Relaxed crystal structures

LiNd4AgO8 (Cmmm), relaxed in r2SCAN:
{"group": "Cmmm", "cell": {"a": 5.673, "b": 12.138, "c": 5.673}, "sites": [["Li", "2a", 0, 0, 0], ["Ag", "2c", 0.5, 0, 0.5], ["Nd", "4i", 0, 0.3506, 0], ["Nd", "4j", 0, 0.1496, 0.5], ["O", "8m", 0.25, 0.25, 0.2498], ["O", "8o", 0.251, 0, 0.251]]}

KNdO2 (R-3m), relaxed in r2SCAN:
{"group": "R-3m", "cell": {"a": 3.623, "c": 18.714}, "sites": [["K", "3a", 0, 0, 0], ["Nd", "3b", 0, 0, 0.5], ["O", "6c", 0, 0, 0.231]]}
